Relaxed point defects in Na2Ge2Se5 (Pna21)

Each is one defect in a periodic cell, named by the atoms that it adds and removes. Nearby atoms may have rearranged, and its site needn't be the most stable one. Unless it was free, the lattice is the bulk crystal's, which may come from another functional.

Se in place of one Na atom (Ge16Na15Se41, charge +1), loosely relaxed in r2SCAN+rVV10:
72
Lattice="0 12.2919 0 0 6.146 -11.1427 -13.8357 0 0" pbc="T T T"
Se -13.819 8.752 -11.054
Na -6.465 15.326 -11.12
Se -13.758 6.24 -11.048
Ge -9.123 6.329 -10.714
Ge -8.96 12.49 -10.674
Se -9.855 14.703 -10.587
Ge -2.121 15.222 -10.589
Se -9.927 8.567 -10.549
Ge -2.303 8.905 -10.538
Se -2.782 12.946 -10.467
Se -3.491 6.865 -10.424
Se -9.232 5.426 -8.496
Se -9.095 11.586 -8.473
Se -2.283 9.987 -8.43
Se -12.976 12.268 -8.356
Na -5.99 12.321 -8.369
Se -2.199 16.123 -8.404
Na -6.192 6.17 -8.331
Na -13.064 9.208 -8.288
Na -13.015 15.326 -8.325
Se -13.136 6.094 -8.238
Se -6.095 9.23 -8.193
Se -6.052 15.388 -8.191
Ge -11.042 6.33 -7.264
Ge -10.948 12.477 -7.279
Ge -4.072 9.017 -7.157
Ge -4.02 15.186 -7.171
Se -10.329 8.6 -6.866
Se -3.286 6.782 -6.755
Se -10.275 14.746 -6.822
Se -3.266 12.933 -6.731
Na -0.369 12.291 -5.679
Na -7.491 9.212 -5.62
Se -6.984 12.302 -5.611
Na -7.447 15.367 -5.599
Na -0.509 6.138 -5.495
Se -6.963 6.153 -5.536
Se -0.128 9.266 -5.532
Se -0.124 15.276 -5.545
Ge -11.725 3.285 -5.09
Ge -11.709 9.463 -5.094
Ge -4.775 12.054 -5.083
Se -10.972 5.551 -4.989
Ge -4.734 5.919 -5.043
Se -10.887 11.702 -5.002
Se -3.886 3.701 -4.915
Se -3.93 9.841 -4.907
Se -11.609 2.37 -2.894
Se -11.514 8.487 -2.933
Se -4.69 13.044 -2.9
Na -7.665 6.071 -2.762
Se -4.551 6.877 -2.848
Na -0.821 9.196 -2.764
Na -7.743 12.219 -2.809
Se -7.709 2.99 -2.659
Na -0.777 3.165 -2.74
Se -7.616 9.156 -2.686
Se -0.64 6.148 -2.522
Se -0.878 12.369 -2.234
Ge -9.748 3.214 -1.656
Ge -9.664 9.391 -1.704
Ge -2.73 5.989 -1.585
Ge -3.092 12.104 -1.451
Se -10.394 5.496 -1.27
Se -10.502 11.577 -1.3
Se -3.508 3.741 -1.212
Se -3.659 9.811 -1.138
Na -12.89 6.613 -0.102
Na -6.357 2.96 -0.025
Se -6.733 6.092 -0.008
Se -13.733 9.5 -0.01
Se -6.887 12.221 -0.001

Se in place of one Na atom (Ge16Na15Se41, charge +3), relaxed in r2SCAN+rVV10:
72
Lattice="0 12.2919 0 0 6.146 -11.1427 -13.8357 0 0" pbc="T T T"
Se -6.94 6.136 -11.083
Na -13.225 12.377 -11.128
Se -13.734 15.341 -11.069
Se -13.586 9.249 -10.928
Ge -9.175 6.421 -10.666
Ge -2.05 8.872 -10.678
Ge -9.055 12.525 -10.673
Se -9.994 8.65 -10.561
Ge -2.134 15.07 -10.559
Se -2.965 12.834 -10.455
Se -9.915 14.754 -10.542
Se -2.83 6.663 -10.425
Se -9.499 5.401 -8.505
Na -5.897 6.13 -8.415
Se -2.033 9.845 -8.38
Se -9.082 11.636 -8.442
Na -6.007 12.406 -8.363
Na -12.967 15.197 -8.38
Se -2.242 16.017 -8.384
Se -5.476 9.41 -8.333
Se -13.317 6.599 -8.187
Se -13.425 9.25 -8.199
Se -13.026 12.086 -8.151
Se -6.087 15.369 -8.233
Ge -11.129 6.504 -7.222
Ge -10.911 12.429 -7.161
Ge -4.084 15.115 -7.167
Se -10.358 8.737 -6.906
Ge -3.834 8.884 -6.87
Se -10.333 14.739 -6.834
Se -3.28 12.87 -6.709
Se -3.164 6.638 -6.634
Se -6.936 6.24 -5.675
Na -7.293 9.253 -5.669
Se -0.128 15.41 -5.712
Se -0.065 9.3 -5.605
Se -6.937 12.219 -5.571
Na -7.443 15.347 -5.641
Na -0.532 12.447 -5.495
Na -0.474 6.086 -5.401
Ge -11.761 3.353 -5.111
Se -11.053 5.643 -4.996
Ge -4.779 5.842 -5.005
Ge -11.619 9.544 -5.03
Ge -4.732 12.018 -5
Se -4.038 3.587 -4.884
Se -10.864 11.771 -4.866
Se -3.809 9.8 -4.708
Na -0.987 3.085 -2.951
Se -11.732 2.475 -2.9
Na -7.8 6.106 -2.853
Se -11.667 8.517 -2.92
Se -4.7 6.746 -2.803
Na -7.769 12.231 -2.787
Se -4.674 12.931 -2.787
Se -7.823 3.035 -2.724
Se -7.807 9.175 -2.694
Na -0.876 9.239 -2.66
Se -0.793 12.318 -2.596
Se -0.766 6.123 -2.546
Ge -9.838 3.294 -1.683
Ge -2.827 5.93 -1.577
Ge -9.815 9.436 -1.648
Ge -2.831 12.04 -1.581
Se -10.577 11.687 -1.268
Se -3.496 3.626 -1.154
Se -10.533 5.552 -1.227
Se -3.573 9.792 -1.129
Na -6.469 3.015 -0.131
Na -6.451 9.192 -0.063
Se -6.84 6.073 -0.012
Na -13.305 12.166 -0.02

Se in place of one Na atom (Ge16Na15Se41, charge -1), loosely relaxed in r2SCAN+rVV10:
72
Lattice="0 12.2919 0 0 6.146 -11.1427 -13.8357 0 0" pbc="T T T"
Se -6.836 6.156 -11.124
Na -6.431 9.227 -11.121
Se -6.862 12.307 -11.105
Na -6.49 15.378 -11.12
Na -13.247 18.211 -11.126
Ge -9.05 6.458 -10.609
Ge -2.11 8.791 -10.555
Ge -9.086 12.574 -10.605
Ge -2.21 15.049 -10.573
Se -9.934 8.663 -10.478
Se -9.895 14.819 -10.486
Se -3.128 6.635 -10.439
Se -2.978 12.805 -10.441
Se -13.161 10.433 -9.644
Se -9.137 5.538 -8.417
Se -1.86 9.724 -8.375
Se -9.24 11.63 -8.424
Na -12.874 15.54 -8.377
Se -2.227 15.961 -8.375
Na -6.031 6.165 -8.333
Na -6.107 12.244 -8.332
Se -12.994 6.179 -8.223
Se -6.012 9.195 -8.233
Se -6.077 15.316 -8.188
Se -13.037 12.628 -8.093
Ge -3.917 8.962 -7.272
Ge -10.987 6.441 -7.191
Ge -4.053 15.043 -7.153
Ge -10.964 12.63 -7.104
Se -3.31 12.775 -6.757
Se -3.288 6.645 -6.697
Se -10.15 8.631 -6.687
Se -10.144 14.846 -6.675
Se -0.045 3.103 -5.584
Se -6.983 6.092 -5.551
Na -0.469 6.227 -5.626
Na -7.287 9.14 -5.589
Se -0.077 9.26 -5.585
Se -6.994 12.228 -5.562
Na -0.494 12.279 -5.509
Na -7.342 15.313 -5.536
Ge -11.696 9.516 -5.11
Ge -11.676 3.412 -5.025
Ge -4.763 5.815 -5.026
Ge -4.775 11.928 -5.039
Se -4.011 3.544 -4.886
Se -10.893 5.651 -4.906
Se -3.978 9.697 -4.937
Se -10.866 11.745 -4.877
Se -11.599 2.443 -2.859
Na -1.029 3.079 -2.896
Se -11.654 8.641 -2.862
Na -7.782 6.115 -2.771
Se -4.726 6.692 -2.799
Na -0.963 9.211 -2.832
Na -7.784 12.259 -2.775
Se -4.736 12.882 -2.848
Se -7.736 3.048 -2.606
Se -0.883 6.088 -2.648
Se -7.752 9.21 -2.633
Se -0.917 12.254 -2.576
Ge -9.774 3.309 -1.591
Ge -2.88 5.847 -1.552
Ge -9.794 9.451 -1.624
Ge -2.949 11.991 -1.556
Se -10.442 5.603 -1.27
Se -10.495 11.716 -1.183
Se -3.597 3.595 -1.079
Se -3.68 9.723 -1.148
Se -13.771 2.585 -0.238
Na -13.178 6.449 -0.211
Se -0.012 9.232 -0.017

Se in place of one Na atom (Ge16Na15Se41, charge -3), relaxed in r2SCAN+rVV10:
72
Lattice="0 12.2919 0 0 6.146 -11.1427 -13.8357 0 0" pbc="T T T"
Se -6.981 6.15 -11.098
Na -6.666 15.134 -11.086
Se -6.98 12.137 -11.045
Ge -9.227 6.506 -10.707
Se -9.885 8.828 -10.569
Ge -2.153 9.028 -10.61
Ge -2.078 15.069 -10.61
Se -3.085 6.852 -10.459
Ge -9.337 12.121 -10.522
Se -3.102 12.91 -10.468
Se -9.825 14.682 -10.542
Se -13.42 17.383 -9.838
Na -12.5 9.493 -8.654
Na -12.326 15.128 -8.676
Se -9.495 5.491 -8.555
Se -1.95 16.138 -8.47
Se -2.194 9.915 -8.391
Na -5.947 12.358 -8.4
Na -6.272 6.143 -8.33
Se -6.053 9.234 -8.179
Se -12.773 12.322 -8.237
Se -6.018 15.393 -8.231
Se -13.303 6.789 -8.144
Se -8.891 11.613 -7.951
Ge -3.904 15.242 -7.29
Ge -4.016 9.012 -7.162
Ge -11.164 6.457 -7.132
Ge -10.799 12.485 -7.019
Se -3.352 6.723 -6.744
Se -10.226 8.657 -6.748
Se -3.192 12.959 -6.695
Se -10.139 14.788 -6.595
Se -0.036 15.42 -5.736
Na -0.59 6.11 -5.551
Se -0.047 9.239 -5.64
Na -7.462 9.324 -5.604
Se -6.819 12.318 -5.572
Na -0.389 12.333 -5.623
Na -7.261 15.327 -5.584
Se -7.058 6.161 -5.546
Ge -11.713 3.371 -5.002
Ge -4.829 5.9 -5.034
Ge -11.684 9.502 -5.028
Ge -4.623 12.081 -4.983
Se -3.998 3.672 -4.943
Se -3.868 9.802 -4.891
Se -10.97 5.641 -4.835
Se -11.05 11.766 -4.745
Se -11.678 2.27 -2.906
Na -0.932 3.061 -2.893
Na -1.057 9.302 -2.942
Se -4.778 6.869 -2.848
Se -11.627 8.594 -2.836
Na -7.821 12.242 -2.807
Se -4.639 12.953 -2.776
Se -7.792 2.932 -2.711
Na -7.725 6.109 -2.675
Se -0.979 6.146 -2.692
Se -7.765 9.24 -2.662
Se -0.806 12.302 -2.617
Se -10.526 5.605 -1.864
Ge -9.868 3.365 -1.792
Ge -2.973 5.949 -1.586
Ge -9.783 9.464 -1.553
Ge -2.791 12.115 -1.527
Se -10.58 11.73 -1.273
Se -3.673 3.702 -1.152
Se -3.604 9.886 -1.061
Se -13.786 8.866 -0.305
Na -13.078 6.02 -0.244
Se -13.822 3.175 -0.094
Na -6.546 3.076 -0.02

Se in place of one Na atom (Ge16Na15Se41, charge +2, atomic moments summing to 0.7 μB), loosely relaxed in r2SCAN+rVV10:
72
Lattice="0 12.2919 0 0 6.146 -11.1427 -13.8357 0 0" pbc="T T T"
Na -13.252 12.348 -11.129
Se -13.736 15.36 -11.097
Se -6.905 18.428 -11.128
Se -13.638 9.207 -10.906
Ge -9.124 6.422 -10.655
Ge -2.128 8.951 -10.568
Ge -9.058 12.531 -10.65
Ge -2.137 15.11 -10.597
Se -9.962 8.644 -10.513
Se -2.962 12.875 -10.476
Se -9.912 14.757 -10.503
Se -2.879 6.708 -10.442
Se -9.354 5.369 -8.5
Na -6.045 6.131 -8.377
Se -2.298 10.03 -8.398
Se -9.108 11.625 -8.439
Na -6.021 12.325 -8.37
Na -13.017 15.078 -8.377
Se -2.219 16.036 -8.408
Se -13.265 9.096 -8.296
Se -13.086 6.605 -8.237
Se -6 9.231 -8.219
Se -13.031 12.083 -8.169
Se -6.076 15.358 -8.216
Ge -10.928 6.495 -7.164
Ge -10.948 12.431 -7.177
Ge -4.056 15.142 -7.175
Ge -4.036 8.963 -7.091
Se -10.314 14.731 -6.819
Se -3.25 6.731 -6.728
Se -10.066 8.656 -6.719
Se -3.289 12.899 -6.707
Se -13.77 9.193 -5.665
Se -0.118 15.415 -5.688
Se -6.964 6.184 -5.604
Se -6.964 12.287 -5.571
Na -7.43 15.359 -5.62
Na -0.507 6.114 -5.492
Na -7.27 9.235 -5.532
Na -0.523 12.371 -5.541
Ge -11.746 3.325 -5.098
Se -10.982 5.593 -4.955
Ge -4.763 5.888 -5.04
Ge -11.537 9.49 -5.031
Ge -4.76 12.051 -5.008
Se -3.959 3.654 -4.913
Se -3.918 9.813 -4.86
Se -10.855 11.749 -4.885
Se -11.719 2.457 -2.878
Na -0.976 3.085 -2.925
Se -11.64 8.521 -2.885
Na -7.795 6.098 -2.815
Se -4.669 6.783 -2.827
Na -7.792 12.246 -2.801
Se -4.696 12.966 -2.798
Se -7.821 3.035 -2.679
Na -0.862 9.244 -2.736
Se -0.766 6.123 -2.581
Se -7.781 9.185 -2.63
Se -0.816 12.329 -2.619
Ge -9.837 3.284 -1.641
Ge -2.823 5.937 -1.591
Ge -9.808 9.427 -1.614
Ge -2.851 12.073 -1.592
Se -3.492 3.635 -1.179
Se -10.539 5.542 -1.198
Se -3.583 9.816 -1.167
Se -10.549 11.682 -1.236
Na -6.448 3.053 -0.068
Na -13.305 12.186 -0.067
Se -6.843 6.112 -0.017
Na -6.432 9.193 -0.021

Se in place of one Ge atom (Ge15Na16Se41, charge +2), loosely relaxed in r2SCAN+rVV10:
72
Lattice="0 12.2919 0 0 6.146 -11.1427 -13.8357 0 0" pbc="T T T"
Na -13.457 6.345 -11.127
Se -13.599 15.516 -11
Ge -2.163 15.05 -10.722
Ge -9.084 6.441 -10.582
Ge -2.124 8.965 -10.625
Ge -9.072 12.578 -10.582
Se -2.871 6.7 -10.5
Se -2.824 12.809 -10.521
Se -9.763 8.72 -10.419
Se -9.742 14.845 -10.165
Na -5.91 6.156 -8.515
Na -12.755 9.234 -8.543
Na -5.94 12.331 -8.456
Se -1.983 15.989 -8.542
Se -9.059 5.545 -8.372
Se -2.141 9.888 -8.424
Se -9.051 11.647 -8.375
Se -6.013 9.212 -8.305
Se -5.87 15.39 -8.336
Se -12.94 6.113 -8.205
Se -12.928 12.329 -8.227
Na -12.648 15.333 -8.236
Ge -3.879 15.13 -7.262
Ge -4.001 8.99 -7.249
Ge -10.909 12.5 -7.177
Ge -10.93 6.347 -7.147
Se -10.188 8.652 -6.86
Se -3.217 6.761 -6.764
Se -3.194 12.874 -6.748
Se -10.093 14.685 -6.5
Se -6.908 6.158 -5.659
Se -13.727 9.217 -5.747
Na -7.289 9.228 -5.666
Se -13.831 3.101 -5.571
Na -0.464 6.058 -5.607
Se -6.921 12.321 -5.62
Na -0.409 12.416 -5.601
Na -7.184 15.378 -5.647
Ge -4.705 5.886 -5.1
Ge -4.716 12.068 -5.062
Se -3.799 3.67 -5.009
Se -11.57 9.331 -4.963
Se -3.981 9.791 -4.976
Ge -11.642 3.375 -4.945
Se -10.894 11.681 -4.895
Se -10.842 5.648 -4.845
Na -1.46 9.214 -3.299
Na -7.911 6.071 -2.892
Se -4.761 6.749 -2.867
Na -8.077 12.224 -2.902
Se -11.619 2.441 -2.768
Na -0.92 3.059 -2.844
Se -8.628 9.048 -2.761
Se -4.723 12.908 -2.829
Se -7.799 3.065 -2.685
Se -0.905 6.232 -2.687
Se -0.815 12.182 -2.676
Se -12.46 8.575 -1.831
Ge -2.916 5.877 -1.658
Ge -9.765 3.347 -1.564
Ge -2.845 12.078 -1.635
Se -3.609 3.615 -1.193
Ge -10.263 9.471 -1.215
Se -3.598 9.791 -1.227
Se -10.576 5.586 -1.114
Se -10.74 11.795 -0.984
Na -6.721 9.178 -0.194
Se -13.767 3.114 -0.089
Na -6.452 3.062 -0.101
Se -6.89 6.164 -0.085
Se -6.944 12.188 -0.149
Na -13.376 6.025 -0.04

Se in place of one Ge atom (Ge15Na16Se41, charge +1, atomic moments summing to 0.7 μB), relaxed in r2SCAN+rVV10:
72
Lattice="0 12.2919 0 0 6.146 -11.1427 -13.8357 0 0" pbc="T T T"
Se -13.724 15.413 -11.125
Ge -9.057 6.429 -10.587
Ge -2.108 8.971 -10.602
Ge -9.079 12.564 -10.599
Ge -2.178 15.078 -10.649
Se -2.878 6.714 -10.478
Se -2.91 12.831 -10.493
Se -9.789 8.703 -10.442
Se -9.798 14.82 -10.283
Na -5.957 6.143 -8.463
Na -12.812 9.217 -8.495
Se -9.09 5.456 -8.415
Se -2.117 9.869 -8.382
Se -9.041 11.683 -8.372
Na -5.925 12.32 -8.426
Se -2.085 15.983 -8.446
Se -5.982 9.212 -8.273
Na -12.733 15.35 -8.347
Se -5.957 15.365 -8.287
Se -12.947 6.114 -8.239
Se -12.931 12.315 -8.213
Ge -10.914 6.4 -7.22
Ge -3.978 8.972 -7.202
Ge -10.916 12.49 -7.153
Ge -3.96 15.133 -7.204
Se -10.191 8.685 -7.063
Se -3.231 6.728 -6.725
Se -3.238 12.876 -6.717
Se -10.12 14.705 -6.558
Se -13.692 9.179 -5.651
Na -7.412 9.209 -5.711
Se -13.833 3.112 -5.592
Na -0.416 6.083 -5.608
Se -6.942 6.163 -5.632
Se -6.932 12.28 -5.608
Na -0.421 12.398 -5.595
Na -7.235 15.36 -5.619
Ge -4.742 5.888 -5.058
Ge -11.64 3.418 -4.992
Ge -4.729 12.032 -5.032
Se -3.921 3.646 -4.934
Se -10.836 5.69 -4.9
Se -11.509 9.278 -4.915
Se -3.946 9.773 -4.931
Se -10.914 11.673 -4.866
Na -1.368 9.243 -3.121
Na -7.9 6.105 -2.858
Na -8.019 12.223 -2.885
Se -11.619 2.454 -2.823
Na -0.927 3.08 -2.841
Se -4.759 6.771 -2.836
Se -4.751 12.921 -2.819
Se -7.777 3.072 -2.675
Se -0.902 6.234 -2.667
Se -8.315 9.116 -2.749
Se -0.869 12.228 -2.673
Se -12.202 8.678 -2.272
Ge -9.767 3.328 -1.587
Ge -2.912 5.898 -1.623
Ge -2.887 12.077 -1.608
Ge -10.128 9.452 -1.38
Se -3.604 3.631 -1.158
Se -3.656 9.815 -1.155
Se -10.564 5.573 -1.145
Se -10.651 11.768 -1.038
Na -6.652 9.188 -0.155
Se -13.755 3.113 -0.073
Na -6.444 3.052 -0.069
Na -13.364 6.12 -0.054
Se -6.896 12.225 -0.115
Na -13.43 0.093 -0.015
Se -6.883 6.137 -0.048

Na in place of one Se atom (Ge16Na17Se39, charge +1), loosely relaxed in r2SCAN+rVV10:
72
Lattice="0 12.2919 0 0 6.146 -11.1427 -13.8357 0 0" pbc="T T T"
Se -6.854 6.134 -11.116
Na -13.082 6.471 -11.108
Se -13.774 9.369 -11.105
Se -13.679 14.989 -10.869
Ge -9.08 6.358 -10.632
Ge -2.161 8.994 -10.616
Ge -9.014 12.458 -10.597
Ge -2.158 15.031 -10.589
Se -9.968 8.569 -10.523
Se -3.077 12.831 -10.517
Se -9.793 14.729 -10.537
Se -2.951 6.749 -10.427
Na -11.956 15.841 -8.677
Se -9.271 5.365 -8.447
Se -2.213 9.872 -8.405
Se -9.226 11.597 -8.424
Se -2.262 16.02 -8.416
Na -6.115 6.173 -8.34
Na -13.006 9.056 -8.33
Na -6.119 12.297 -8.339
Se -13.073 6.167 -8.221
Se -6.076 9.245 -8.202
Na -0.626 13.456 -8.237
Se -6.124 15.364 -8.235
Ge -11.241 12.51 -7.307
Ge -11.022 6.382 -7.172
Ge -4.061 8.999 -7.16
Ge -4.117 15.138 -7.184
Se -3.369 6.72 -6.769
Se -10.256 8.6 -6.789
Se -3.299 12.912 -6.728
Se -10.073 14.627 -6.685
Se -13.803 15.142 -5.814
Na -0.582 6.234 -5.67
Se -7.063 6.145 -5.59
Na -7.451 9.253 -5.599
Se -0.049 9.355 -5.573
Na -7.329 3.06 -5.548
Se -6.926 12.293 -5.535
Ge -11.619 3.243 -5.158
Ge -4.846 5.878 -5.069
Na -13.796 12.246 -5.071
Ge -11.643 9.502 -5.031
Se -10.743 11.677 -4.978
Ge -4.722 11.977 -5.015
Se -4.02 3.639 -4.919
Se -11.031 5.544 -4.937
Se -3.9 9.754 -4.89
Se -11.698 2.435 -2.91
Na -0.91 3.075 -2.904
Se -4.785 6.794 -2.867
Se -11.587 8.482 -2.874
Na -7.829 6.084 -2.792
Se -0.972 6.134 -2.793
Na -7.762 12.24 -2.773
Se -4.604 12.933 -2.826
Se -7.726 9.189 -2.663
Na -0.708 9.222 -2.675
Se -7.785 2.99 -2.636
Se -0.701 12.282 -2.394
Ge -2.952 5.899 -1.66
Ge -9.827 3.228 -1.648
Ge -9.757 9.4 -1.647
Ge -2.806 12.073 -1.526
Se -3.621 3.633 -1.205
Se -10.46 5.511 -1.219
Se -3.489 9.785 -1.204
Se -10.511 11.647 -1.225
Na -13.236 6.031 -0.475
Na -6.448 3.071 -0.012
Se -6.807 6.104 -0.012
Na -6.38 9.18 -0.044

Na in place of one Se atom (Ge16Na17Se39, charge +3), loosely relaxed in r2SCAN+rVV10:
72
Lattice="0 12.2919 0 0 6.146 -11.1427 -13.8357 0 0" pbc="T T T"
Se -13.725 9.14 -11.045
Na -13.51 12.088 -10.968
Na -5.851 15.072 -10.965
Na -13.642 18.342 -10.978
Ge -9.363 6.352 -10.653
Ge -2.048 15.082 -10.664
Ge -2.153 8.998 -10.644
Ge -9.061 12.612 -10.578
Se -3.06 6.789 -10.475
Se -9.567 8.677 -10.521
Se -2.975 12.893 -10.544
Se -10.038 14.745 -10.327
Se -9.054 5.525 -8.465
Se -2.332 10.046 -8.478
Se -2.084 16.021 -8.47
Na -6.002 6.2 -8.376
Se -8.964 11.68 -8.381
Na -5.966 12.362 -8.376
Se -6.136 9.214 -8.284
Na -12.917 15.371 -8.347
Na -13.65 8.665 -8.206
Se -5.99 15.473 -8.18
Se -12.914 5.958 -8.119
Se -12.71 11.643 -7.741
Ge -10.885 6.429 -7.172
Ge -4.107 9.066 -7.225
Ge -3.944 15.217 -7.185
Se -10.089 8.679 -7.073
Ge -10.649 12.641 -7.017
Se -3.313 6.828 -6.826
Se -10.202 14.946 -6.846
Se -3.286 12.952 -6.704
Ge -11.789 9.978 -6.051
Na -7.322 3.182 -5.586
Na -0.696 5.872 -5.627
Se -6.954 6.225 -5.59
Se -6.983 12.356 -5.605
Na -7.281 9.305 -5.508
Se -13.8 15.323 -5.536
Na -0.609 12.448 -5.445
Ge -4.733 5.954 -5.09
Se -13.525 8.828 -5.14
Ge -11.6 3.388 -5.006
Ge -4.784 12.097 -5.024
Se -3.808 3.76 -4.947
Se -10.671 5.601 -4.9
Se -3.973 9.849 -4.95
Se -10.712 11.721 -4.836
Se -9.149 8.771 -3.106
Na -8.257 12.612 -3.093
Se -11.405 2.303 -2.89
Se -4.605 6.901 -2.9
Na -11.844 7.609 -2.934
Na -7.762 6.158 -2.834
Na -1.149 9.354 -2.798
Se -4.761 12.963 -2.804
Na -0.689 3.071 -2.717
Se -0.739 6.154 -2.665
Se -7.607 3.187 -2.638
Se -0.823 12.324 -2.576
Ge -2.805 5.963 -1.669
Ge -9.662 3.336 -1.638
Ge -2.887 12.165 -1.603
Se -3.502 3.69 -1.299
Se -3.514 9.867 -1.192
Ge -9.355 9.809 -1.121
Se -10.59 5.487 -1.023
Se -10.967 11.602 -1.003
Se -7.502 11.348 -0.55
Na -6.232 3.431 -0.068
Se -6.871 6.299 -0.086
Se -13.637 9.046 -0.043

Na in place of one Se atom (Ge16Na17Se39, charge -1), relaxed in r2SCAN+rVV10:
72
Lattice="0 12.2919 0 0 6.146 -11.1427 -13.8357 0 0" pbc="T T T"
Se -13.777 9.167 -11.087
Na -13.478 12.131 -11.019
Ge -9.149 6.453 -10.696
Ge -2.072 15.049 -10.693
Ge -2.154 8.921 -10.551
Se -9.867 8.753 -10.52
Ge -9.019 12.683 -10.543
Se -2.863 12.805 -10.497
Se -2.986 6.692 -10.417
Se -9.618 14.925 -10.328
Se -9.144 5.51 -8.491
Na -12.686 15.374 -8.533
Se -1.99 15.906 -8.466
Na -6.1 6.174 -8.434
Se -2.201 9.879 -8.361
Se -9.057 11.702 -8.375
Na -5.954 12.319 -8.404
Se -12.964 6.127 -8.253
Se -5.893 15.362 -8.28
Na -13.021 9.238 -8.174
Se -6.061 9.226 -8.184
Se -12.913 12.36 -8.166
Ge -10.921 6.502 -7.252
Ge -4.04 8.972 -7.153
Ge -3.888 15.113 -7.218
Se -10.238 8.761 -7.112
Ge -10.871 12.599 -7.116
Se -3.28 6.718 -6.753
Se -3.161 12.878 -6.651
Se -10.166 14.91 -6.747
Na -0.474 6.144 -5.686
Na -7.337 15.352 -5.656
Se -13.827 3.1 -5.62
Se -6.949 6.095 -5.608
Na -7.546 9.216 -5.591
Se -6.919 12.341 -5.614
Na -0.131 12.1 -5.466
Se -13.629 9.057 -5.27
Ge -11.637 3.462 -5.062
Ge -4.743 5.851 -5.057
Se -3.853 3.64 -4.953
Ge -4.728 12.057 -5.028
Se -10.83 5.733 -4.925
Ge -11.234 9.296 -4.859
Se -3.989 9.785 -4.894
Se -10.789 11.761 -4.917
Na -1.428 9.286 -2.999
Se -11.611 2.526 -2.872
Na -8.076 12.165 -2.9
Na -0.857 2.978 -2.814
Na -7.823 6.233 -2.807
Se -4.679 6.794 -2.848
Na -12.362 7.578 -2.806
Se -4.798 12.89 -2.796
Se -7.788 3.18 -2.701
Se -0.894 5.935 -2.706
Se -7.971 9.203 -2.695
Se -0.934 12.272 -2.598
Ge -10.139 9.234 -1.664
Ge -9.793 3.409 -1.626
Ge -2.903 5.824 -1.599
Ge -2.954 12.067 -1.546
Se -10.629 11.692 -1.153
Se -3.65 3.592 -1.116
Se -10.568 5.668 -1.085
Se -3.691 9.805 -1.076
Se -13.72 9.106 -0.275
Na -6.704 9.271 -0.108
Se -6.924 12.342 -0.097
Na -6.568 3.09 -0.018
Se -6.837 6.126 -0.02
Na -13.295 12.282 -0.036

Na in place of one Se atom (Ge16Na17Se39, charge -3), relaxed in r2SCAN+rVV10:
72
Lattice="0 12.2919 0 0 6.146 -11.1427 -13.8357 0 0" pbc="T T T"
Se -13.778 9.098 -11.062
Na -13.461 12.068 -11.036
Ge -9.212 6.502 -10.741
Ge -2.204 8.93 -10.616
Ge -8.917 12.726 -10.575
Se -9.849 8.816 -10.538
Se -2.981 6.656 -10.419
Ge -1.902 14.966 -10.448
Se -9.506 14.967 -10.341
Se -2.301 12.771 -9.819
Se -9.232 5.547 -8.552
Na -6.102 6.158 -8.526
Se -2.201 9.769 -8.353
Se -8.98 11.741 -8.398
Na -5.856 12.306 -8.427
Se -5.867 15.313 -8.386
Na -12.771 15.386 -8.438
Se -2.05 16.168 -8.372
Se -6.089 9.263 -8.263
Se -13.043 6.149 -8.177
Na -13.049 9.241 -8.169
Se -12.856 12.38 -8.18
Ge -3.875 15.1 -7.26
Ge -10.974 6.525 -7.245
Ge -4.098 8.969 -7.167
Se -10.292 8.785 -7.062
Ge -10.819 12.614 -7.136
Se -3.416 6.689 -6.926
Se -3.18 12.832 -6.724
Se -10.169 14.942 -6.716
Se -7.153 6.01 -5.819
Na -7.284 15.347 -5.742
Na -7.49 9.239 -5.633
Se -6.913 12.409 -5.612
Se -0.014 15.363 -5.571
Na -0.585 6.168 -5.546
Na -0.201 12.167 -5.501
Se -13.718 9.165 -5.296
Ge -4.93 5.851 -5.236
Ge -11.662 3.465 -5.03
Se -4.013 3.628 -5.02
Ge -4.713 12.099 -5.015
Se -10.886 5.745 -4.934
Se -4.154 9.766 -4.892
Se -10.769 11.763 -4.941
Ge -11.332 9.317 -4.823
Se -4.631 6.835 -3.193
Na -1.637 9.025 -3.086
Na -7.556 6.32 -2.898
Na -8.108 12.222 -2.945
Se -11.619 2.582 -2.826
Na -0.98 3.085 -2.763
Se -7.772 3.204 -2.738
Na -12.448 7.667 -2.673
Se -7.97 9.258 -2.74
Se -4.787 12.774 -2.714
Se -0.818 5.999 -2.608
Se -0.96 12.225 -2.628
Ge -10.111 9.245 -1.658
Ge -9.76 3.469 -1.644
Ge -2.926 11.934 -1.499
Ge -2.921 6.224 -1.343
Se -10.666 11.716 -1.196
Se -3.609 3.749 -1.082
Se -10.488 5.732 -1.103
Se -3.55 9.625 -0.972
Na -6.581 9.276 -0.204
Na -6.392 3.081 -0.113
Se -6.751 6.125 -0.073
Se -13.61 9.225 -0.144
Se -6.987 12.36 -0.134
Na -13.367 12.252 -0.017
